Relaxed structures from a DFT study of Co on Hf's site in HfO2 (P21/c)

They can include metastable forms and reference structures, such as a clean host or a free molecule. Learned potentials proposed many of the starting structures, and made any amorphous part.

A periodic cell (CoHf47O96, net moment 5 μB), relaxed in HSE06:
144
Lattice="-4.2489 10.3633 -5.2169 4.2489 10.3633 5.2169 11.0918 -5.1816 -5.2374" pbc="T T T"
Co 7.795 5.241 -8.667
O 6.247 6.412 -8.02
O 6.614 3.782 -7.67
O 6.646 8.989 -7.744
O 8.485 0.887 -7.054
O 8.495 6.047 -7.12
O 3.381 6.074 -7.051
O 8.492 11.231 -7.055
Hf 5.095 4.955 -6.766
Hf 5.09 10.136 -6.767
Hf 7.298 7.537 -6.356
Hf 7.298 2.36 -6.304
Hf 2.195 7.558 -6.313
O 8.992 -1.676 -6.023
O 3.899 3.472 -6.01
O 9.012 3.479 -6.015
O 9.015 8.632 -6.042
O -1.204 8.651 -6.012
O 3.902 8.654 -6.021
O 10.775 -3.766 -5.509
O 10.85 1.257 -5.351
O 5.739 6.446 -5.373
O 10.849 6.43 -5.361
O 5.746 11.623 -5.351
O 5.737 1.252 -5.337
O 0.618 6.453 -5.334
O 0.609 11.634 -5.329
O 10.855 11.636 -5.348
O 6.211 3.925 -5.09
O 1.103 9.118 -5.109
O 6.227 9.101 -5.13
O 8.066 6.853 -4.483
O 8.058 1.707 -4.419
O 2.943 6.892 -4.432
O -2.185 11.969 -4.416
O 2.93 12.085 -4.426
O 8.069 12.075 -4.44
Hf 9.803 -2.437 -4.175
Hf 9.756 7.977 -4.157
Hf 4.649 2.803 -4.134
Hf 9.766 2.805 -4.14
Hf -0.482 7.995 -4.139
Hf 4.659 7.989 -4.15
Hf -0.385 13.205 -4.127
Hf 4.654 13.174 -4.143
Hf 9.798 13.213 -4.126
Hf 6.891 0.197 -3.703
Hf 11.98 0.209 -3.72
Hf 1.755 5.408 -3.706
Hf 6.873 5.392 -3.708
Hf 11.995 5.391 -3.706
Hf 1.766 10.578 -3.701
Hf 6.881 10.588 -3.721
Hf 11.974 10.58 -3.714
Hf 6.872 15.764 -3.705
O 8.597 -0.895 -3.421
O 3.455 4.291 -3.396
O 8.581 4.294 -3.407
O -1.678 9.494 -3.39
O 3.47 9.482 -3.415
O 8.574 9.463 -3.422
O 3.472 14.683 -3.416
O 8.558 14.65 -3.404
O 5.313 1.328 -2.724
O 10.433 1.32 -2.741
O 0.193 6.524 -2.727
O 5.307 6.509 -2.744
O 10.413 6.509 -2.745
O 0.202 11.71 -2.728
O 5.307 11.696 -2.745
O 10.414 11.671 -2.74
O 5.303 16.881 -2.729
O 5.787 -1.335 -2.503
O 5.775 3.845 -2.49
O 10.902 3.842 -2.509
O 0.656 3.857 -2.516
O 0.65 9.035 -2.503
O 5.782 9.027 -2.507
O 10.895 9.022 -2.518
O 0.677 14.225 -2.503
O 5.776 14.213 -2.505
O 2.5 0.887 -1.772
O 7.624 0.868 -1.815
O 2.502 6.058 -1.819
O 7.624 6.068 -1.83
O 12.721 6.06 -1.834
O 2.503 11.233 -1.815
O 7.619 11.242 -1.831
O 2.496 16.448 -1.81
Hf 4.221 -0.212 -1.525
Hf -0.912 4.971 -1.523
Hf 4.205 4.959 -1.525
Hf 9.339 4.968 -1.537
Hf -0.884 10.132 -1.523
Hf 4.221 10.146 -1.533
Hf 9.332 10.147 -1.543
Hf -0.896 15.327 -1.515
Hf 4.213 15.343 -1.533
Hf 1.276 2.394 -1.15
Hf 6.452 2.371 -1.103
Hf 11.579 2.377 -1.09
Hf 1.325 7.553 -1.086
Hf 6.439 7.557 -1.1
Hf 11.557 7.561 -1.102
Hf 1.325 12.733 -1.089
Hf 6.444 12.741 -1.102
Hf 1.315 17.955 -1.061
O 3.031 3.466 -0.76
O 8.153 3.469 -0.809
O 13.293 3.479 -0.804
O 3.035 8.649 -0.798
O 8.144 8.659 -0.802
O 3.031 13.837 -0.815
O 4.876 6.44 -0.123
O 9.984 6.444 -0.126
O 4.878 11.624 -0.144
O 0.267 3.931 0.108
O 5.366 3.934 0.118
O 10.468 3.927 0.099
O 0.248 9.096 0.117
O 5.346 9.108 0.117
O 10.462 9.105 0.099
O 0.227 14.29 0.107
O 5.346 14.3 0.098
O 0.242 19.575 0.205
O 2.081 6.873 0.792
O 7.187 6.91 0.788
O 12.305 6.885 0.775
O 2.068 12.08 0.787
O 7.181 12.074 0.795
O 2.067 17.265 0.805
Hf 3.776 7.999 1.096
Hf 8.903 7.996 1.075
Hf 3.78 13.178 1.06
Hf 6.017 5.429 1.525
Hf 6.007 10.574 1.511
O 2.574 4.222 1.827
O 2.614 9.492 1.822
O 7.721 9.492 1.818
O 2.6 14.67 1.805
O 4.464 11.702 2.437
O 4.428 6.519 2.494
O 4.92 9.044 2.747
Hf 3.375 10.188 3.743

A periodic cell (CoHf47O96, charge +1, net moment 4 μB), relaxed in HSE06:
144
Lattice="-4.2489 10.3633 -5.2169 4.2489 10.3633 5.2169 11.0918 -5.1816 -5.2374" pbc="T T T"
Co 7.797 5.17 -8.716
O 6.268 6.407 -8.015
O 6.593 8.991 -7.757
O 6.656 3.795 -7.714
O 8.493 0.885 -7.062
O 8.48 11.226 -7.061
O 3.383 6.06 -7.045
O 8.532 6.071 -7.018
Hf 5.105 4.963 -6.774
Hf 5.118 10.185 -6.709
Hf 7.306 2.355 -6.316
Hf 7.325 7.53 -6.349
Hf 2.192 7.555 -6.326
O 3.918 8.653 -6.104
O 8.992 -1.648 -5.963
O 3.904 3.48 -6.023
O 9.017 3.455 -6.019
O -1.206 8.646 -6.011
O 9.006 8.66 -6.015
O 10.789 -3.801 -5.514
O 5.744 6.45 -5.377
O 10.856 1.243 -5.35
O 5.719 1.274 -5.33
O 10.859 6.434 -5.34
O 0.617 6.454 -5.334
O 0.607 11.624 -5.324
O 5.743 11.637 -5.342
O 10.85 11.623 -5.348
O 6.223 3.923 -5.109
O 1.106 9.108 -5.116
O 6.214 9.126 -5.125
O 8.083 1.62 -4.436
O 2.945 6.909 -4.448
O 8.045 6.893 -4.436
O -2.205 11.941 -4.406
O 2.93 12.084 -4.428
O 8.064 12.079 -4.441
Hf 9.88 -2.528 -4.198
Hf 4.671 7.981 -4.159
Hf 4.628 2.837 -4.145
Hf 9.77 2.796 -4.145
Hf -0.464 7.976 -4.143
Hf 9.759 7.982 -4.144
Hf -0.388 13.191 -4.119
Hf 4.649 13.183 -4.138
Hf 9.793 13.195 -4.149
Hf 11.99 0.2 -3.722
Hf 6.756 0.261 -3.712
Hf 1.757 5.415 -3.711
Hf 6.878 5.393 -3.708
Hf 11.994 5.397 -3.702
Hf 1.765 10.57 -3.7
Hf 6.884 10.59 -3.705
Hf 11.98 10.576 -3.715
Hf 6.876 15.757 -3.699
O 8.52 -0.94 -3.426
O 3.454 4.312 -3.402
O 8.577 4.277 -3.415
O -1.685 9.496 -3.396
O 3.483 9.486 -3.445
O 8.584 9.482 -3.413
O 3.471 14.685 -3.415
O 8.582 14.663 -3.419
O 10.406 1.292 -2.748
O 5.278 1.352 -2.722
O 0.192 6.517 -2.73
O 5.304 6.514 -2.75
O 10.414 6.505 -2.735
O 0.198 11.701 -2.721
O 5.309 11.703 -2.743
O 10.418 11.68 -2.731
O 5.309 16.889 -2.727
O 5.797 -1.321 -2.512
O 10.898 3.828 -2.514
O 0.663 3.855 -2.52
O 5.772 3.851 -2.495
O 0.646 9.03 -2.511
O 5.786 9.025 -2.515
O 10.9 9.021 -2.51
O 0.672 14.218 -2.503
O 5.781 14.222 -2.509
O 2.497 0.872 -1.771
O 7.616 0.872 -1.838
O 2.5 6.06 -1.823
O 7.62 6.051 -1.822
O 12.731 6.076 -1.825
O 2.505 11.228 -1.821
O 7.616 11.243 -1.818
O 2.495 16.441 -1.81
Hf 4.208 -0.221 -1.514
Hf -0.903 4.97 -1.526
Hf 4.204 4.962 -1.522
Hf 9.34 4.967 -1.538
Hf 4.224 10.145 -1.543
Hf 9.326 10.146 -1.545
Hf -0.89 10.154 -1.497
Hf -0.896 15.323 -1.511
Hf 4.209 15.342 -1.534
Hf 1.295 2.391 -1.166
Hf 6.453 2.378 -1.092
Hf 11.582 2.383 -1.094
Hf 1.325 7.556 -1.09
Hf 6.439 7.554 -1.107
Hf 11.56 7.571 -1.091
Hf 1.33 12.73 -1.085
Hf 6.439 12.748 -1.102
Hf 1.308 17.948 -1.071
O 3.035 3.452 -0.763
O 8.154 3.468 -0.807
O 13.276 3.476 -0.818
O 3.036 8.648 -0.808
O 8.149 8.645 -0.812
O 3.035 13.834 -0.815
O 4.875 6.436 -0.126
O 10.004 6.449 -0.12
O 4.88 11.62 -0.148
O 0.285 3.906 0.107
O 5.36 3.928 0.122
O 10.467 3.931 0.098
O 0.242 9.095 0.123
O 5.351 9.107 0.101
O 10.447 9.129 0.1
O 0.235 14.285 0.109
O 5.348 14.303 0.095
O 0.229 19.524 0.134
O 2.082 6.867 0.789
O 7.183 6.91 0.789
O 12.317 6.916 0.81
O 2.08 12.07 0.786
O 7.174 12.092 0.799
O 2.066 17.269 0.806
Hf 3.781 7.992 1.082
Hf 8.894 7.988 1.068
Hf 3.786 13.172 1.057
Hf 6.012 5.425 1.526
Hf 6.01 10.57 1.497
O 2.563 4.201 1.834
O 2.609 9.484 1.817
O 7.735 9.502 1.809
O 2.597 14.653 1.818
O 4.47 11.697 2.433
O 4.423 6.514 2.491
O 4.929 9.034 2.715
Hf 3.377 10.161 3.708

A periodic cell (CoHf47O96, charge -1, net moment 4 μB), relaxed in HSE06:
144
Lattice="-4.2489 10.3633 -5.2169 4.2489 10.3633 5.2169 11.0918 -5.1816 -5.2374" pbc="T T T"
Co 7.878 5.401 -8.823
O 6.22 6.481 -7.974
O 6.647 3.814 -7.716
O 6.657 9.019 -7.733
O 8.487 0.878 -7.052
O 3.381 6.062 -7.046
O 8.515 6.066 -7.03
O 8.484 11.238 -7.045
Hf 5.128 4.97 -6.789
Hf 5.088 10.137 -6.762
Hf 7.304 2.375 -6.329
Hf 2.194 7.547 -6.31
Hf 7.312 7.539 -6.348
O 8.999 -1.696 -6.03
O 3.916 3.474 -6.03
O 9.023 3.457 -6.024
O -1.196 8.637 -6.026
O 3.904 8.645 -6.023
O 9.023 8.647 -6.036
O 10.762 -3.842 -5.451
O 10.849 1.259 -5.352
O 5.743 6.443 -5.354
O 10.855 11.623 -5.351
O 5.742 1.256 -5.348
O 0.623 6.435 -5.335
O 10.856 6.435 -5.349
O 0.616 11.612 -5.336
O 5.743 11.624 -5.348
O 6.225 3.928 -5.111
O 1.104 9.103 -5.108
O 6.22 9.11 -5.123
O 8.052 1.711 -4.425
O 2.939 6.89 -4.423
O 8.05 6.893 -4.438
O -2.246 12.049 -4.396
O 2.934 12.075 -4.427
O 8.067 12.086 -4.432
Hf 9.806 -2.429 -4.156
Hf 9.763 7.983 -4.152
Hf 4.657 2.808 -4.15
Hf 9.764 2.802 -4.145
Hf -0.481 7.993 -4.135
Hf 4.66 7.986 -4.148
Hf -0.512 13.14 -4.128
Hf 4.65 13.169 -4.145
Hf 9.817 13.219 -4.147
Hf 6.89 0.203 -3.705
Hf 11.979 0.214 -3.716
Hf 1.755 5.393 -3.696
Hf 6.872 5.398 -3.709
Hf 11.992 5.393 -3.707
Hf 1.756 10.574 -3.703
Hf 6.887 10.59 -3.721
Hf 11.984 10.578 -3.716
Hf 6.877 15.762 -3.702
O 8.596 -0.89 -3.42
O 3.466 4.293 -3.404
O 8.586 4.304 -3.42
O -1.68 9.475 -3.394
O 3.473 9.484 -3.419
O 8.588 9.483 -3.425
O 3.466 14.668 -3.418
O 8.577 14.666 -3.423
O 5.311 1.33 -2.733
O 10.422 1.328 -2.739
O 0.193 6.515 -2.727
O 5.303 6.508 -2.734
O 10.411 6.51 -2.741
O 0.193 11.686 -2.727
O 5.311 11.696 -2.742
O 10.421 11.683 -2.745
O 5.302 16.875 -2.729
O 5.786 -1.343 -2.504
O 0.663 3.836 -2.497
O 5.781 3.844 -2.499
O 10.897 3.843 -2.509
O 0.659 9.027 -2.505
O 5.786 9.024 -2.511
O 10.898 9.023 -2.514
O 0.66 14.203 -2.495
O 5.777 14.212 -2.506
O 2.508 0.868 -1.825
O 7.617 0.867 -1.814
O 2.498 6.046 -1.807
O 7.617 6.053 -1.822
O 12.718 6.05 -1.831
O 2.505 11.234 -1.817
O 7.618 11.234 -1.824
O 2.491 16.418 -1.814
Hf 4.218 -0.22 -1.534
Hf 4.206 4.944 -1.518
Hf -0.899 4.955 -1.519
Hf 9.335 4.964 -1.537
Hf -0.904 10.141 -1.522
Hf 4.224 10.145 -1.539
Hf 9.336 10.147 -1.541
Hf -0.893 15.331 -1.519
Hf 4.206 15.334 -1.532
Hf 1.298 2.335 -1.076
Hf 6.433 2.37 -1.092
Hf 11.571 2.377 -1.089
Hf 6.436 7.55 -1.098
Hf 1.321 7.555 -1.089
Hf 11.561 7.555 -1.099
Hf 1.324 12.733 -1.089
Hf 6.453 12.746 -1.102
Hf 1.311 17.951 -1.077
O 3.023 3.446 -0.785
O 8.148 3.464 -0.811
O 13.269 3.482 -0.812
O 3.04 8.645 -0.811
O 8.151 8.642 -0.815
O 3.04 13.824 -0.808
O 4.87 6.429 -0.122
O 9.983 6.437 -0.126
O 4.883 11.62 -0.137
O 0.24 3.937 0.113
O 5.335 3.91 0.115
O 10.461 3.926 0.101
O 0.244 9.101 0.117
O 5.351 9.103 0.097
O 10.459 9.106 0.1
O 0.241 14.286 0.114
O 5.353 14.287 0.106
O 0.254 19.497 0.101
O 2.069 6.896 0.795
O 7.179 6.893 0.789
O 12.293 6.899 0.786
O 2.075 12.076 0.795
O 7.193 12.078 0.781
O 2.073 17.254 0.795
Hf 3.781 7.993 1.083
Hf 8.899 7.982 1.071
Hf 3.791 13.167 1.079
Hf 5.994 5.392 1.521
Hf 6.012 10.577 1.504
O 2.603 4.306 1.812
O 2.61 9.486 1.809
O 7.727 9.485 1.795
O 2.608 14.664 1.805
O 4.432 6.519 2.491
O 4.454 11.683 2.458
O 4.929 9.031 2.703
Hf 3.376 10.162 3.72

A periodic cell (CoHf47O96, charge -2, net moment 3 μB), relaxed in HSE06:
144
Lattice="-4.2489 10.3633 -5.2169 4.2489 10.3633 5.2169 11.0918 -5.1816 -5.2374" pbc="T T T"
Co 7.771 5.361 -8.884
O 6.103 6.535 -7.905
O 6.601 3.785 -7.711
O 6.675 9.037 -7.734
O 8.484 0.874 -7.05
O 3.35 6.039 -7.029
O 8.503 6.082 -6.989
O 8.484 11.247 -7.045
Hf 5.125 4.98 -6.789
Hf 5.092 10.135 -6.763
Hf 7.309 7.526 -6.351
Hf 7.298 2.375 -6.335
Hf 2.191 7.546 -6.308
O 9 -1.698 -6.031
O 3.913 3.467 -6.03
O 9.016 3.452 -6.029
O -1.188 8.626 -6.042
O 3.909 8.637 -6.03
O 9.022 8.659 -6.033
O 10.765 -3.854 -5.428
O 5.74 1.257 -5.351
O 10.85 1.262 -5.352
O 10.849 11.611 -5.35
O 0.64 6.418 -5.341
O 5.738 6.435 -5.322
O 10.863 6.445 -5.348
O 0.63 11.612 -5.342
O 5.738 11.625 -5.349
O 6.227 3.929 -5.11
O 1.112 9.105 -5.113
O 6.213 9.118 -5.12
O 8.049 1.715 -4.423
O 2.935 6.905 -4.414
O 8.036 6.917 -4.411
O -2.187 12.107 -4.432
O 2.937 12.081 -4.426
O 8.058 12.086 -4.433
Hf 4.658 2.815 -4.152
Hf 9.764 2.808 -4.154
Hf 9.763 7.982 -4.157
Hf 9.803 13.212 -4.151
Hf 9.81 -2.433 -4.141
Hf -0.477 8.012 -4.124
Hf 4.662 7.988 -4.147
Hf -0.52 13.139 -4.145
Hf 4.649 13.169 -4.146
Hf 6.892 0.206 -3.704
Hf 11.984 0.218 -3.717
Hf 1.754 5.396 -3.693
Hf 6.871 5.403 -3.708
Hf 11.987 5.396 -3.717
Hf 1.754 10.573 -3.697
Hf 6.885 10.588 -3.72
Hf 11.988 10.579 -3.719
Hf 6.873 15.764 -3.701
O 8.599 -0.886 -3.42
O 3.479 4.315 -3.419
O 8.588 4.313 -3.426
O -1.588 9.472 -3.401
O 3.488 9.5 -3.425
O 8.591 9.492 -3.426
O 3.47 14.672 -3.424
O 8.567 14.671 -3.429
O 10.419 11.667 -2.752
O 5.315 1.334 -2.736
O 10.418 1.334 -2.741
O 0.192 6.52 -2.722
O 5.306 6.519 -2.723
O 10.409 6.508 -2.743
O 0.21 11.702 -2.724
O 5.315 11.699 -2.741
O 5.294 16.88 -2.735
O 5.789 -1.342 -2.506
O 0.669 3.843 -2.494
O 5.785 3.848 -2.505
O 10.894 3.845 -2.513
O 0.722 9.03 -2.495
O 5.793 9.027 -2.509
O 10.898 9.016 -2.514
O 0.671 14.217 -2.486
O 5.774 14.21 -2.505
O 2.515 0.866 -1.831
O 7.618 0.864 -1.812
O 7.611 6.045 -1.81
O 2.503 6.056 -1.808
O 12.715 6.053 -1.832
O 2.52 11.245 -1.817
O 7.617 11.231 -1.819
O 2.493 16.41 -1.811
Hf -0.942 10.152 -1.564
Hf 4.22 -0.221 -1.531
Hf -0.893 4.953 -1.516
Hf 4.217 4.96 -1.523
Hf 9.335 4.966 -1.539
Hf 4.228 10.15 -1.539
Hf 9.34 10.147 -1.545
Hf -0.893 15.33 -1.52
Hf 4.207 15.333 -1.529
Hf 6.434 2.374 -1.093
Hf 11.562 2.379 -1.095
Hf 1.322 7.567 -1.091
Hf 6.438 7.554 -1.093
Hf 11.565 7.556 -1.098
Hf 1.323 12.735 -1.09
Hf 6.455 12.749 -1.098
Hf 1.31 17.951 -1.075
Hf 1.323 2.333 -1.044
O 3.044 3.467 -0.819
O 8.156 3.458 -0.82
O 13.24 3.493 -0.814
O 3.052 8.649 -0.81
O 8.157 8.638 -0.82
O 3.046 13.824 -0.803
O 4.869 6.437 -0.115
O 9.98 6.44 -0.13
O 4.886 11.619 -0.132
O 0.24 3.942 0.114
O 5.355 3.922 0.103
O 10.456 3.93 0.101
O 0.238 9.104 0.114
O 5.36 9.106 0.097
O 10.46 9.11 0.099
O 0.248 14.285 0.117
O 5.358 14.279 0.112
O 0.22 19.45 0.062
O 2.069 6.911 0.8
O 7.178 6.899 0.795
O 12.281 6.908 0.792
O 2.082 12.073 0.796
O 7.193 12.084 0.786
O 2.072 17.253 0.792
Hf 3.785 7.998 1.084
Hf 8.9 7.985 1.071
Hf 3.796 13.166 1.088
Hf 5.992 5.39 1.525
Hf 6.013 10.581 1.509
O 2.622 4.337 1.801
O 2.61 9.49 1.808
O 7.735 9.493 1.787
O 2.611 14.662 1.808
O 4.437 6.531 2.495
O 4.454 11.684 2.468
O 4.933 9.038 2.695
Hf 3.373 10.16 3.719
